Relaxed crystal structures

KSbTe (P4/nmm), relaxed in r2SCAN+rVV10:
{"group": "P4/nmm", "origin": 2, "cell": {"a": 4.285, "c": 11.644}, "sites": [["K", "2c", 0.25, 0.25, 0.2447], ["Sb", "2c", 0.25, 0.25, 0.5432], ["Te", "2a", 0.75, 0.25, 0]]}

KSbTe (P4/nmm), relaxed in r2SCAN+rVV10:
{"group": "P4/nmm", "origin": 2, "cell": {"a": 4.332, "c": 11.825}, "sites": [["K", "2c", 0.25, 0.25, 0.2455], ["Te", "2c", 0.25, 0.25, 0.5262], ["Sb", "2a", 0.75, 0.25, 0]]}

KBiTe (P4/nmm), relaxed in r2SCAN+rVV10:
{"group": "P4/nmm", "origin": 2, "cell": {"a": 4.358, "c": 11.678}, "sites": [["K", "2c", 0.25, 0.25, 0.2397], ["Bi", "2c", 0.25, 0.25, 0.5486], ["Te", "2a", 0.75, 0.25, 0]]}

CsBiTe (P4/nmm), relaxed in r2SCAN+rVV10:
{"group": "P4/nmm", "origin": 2, "cell": {"a": 4.373, "c": 13.065}, "sites": [["Cs", "2c", 0.25, 0.25, 0.2412], ["Bi", "2c", 0.25, 0.25, 0.5419], ["Te", "2a", 0.75, 0.25, 0]]}
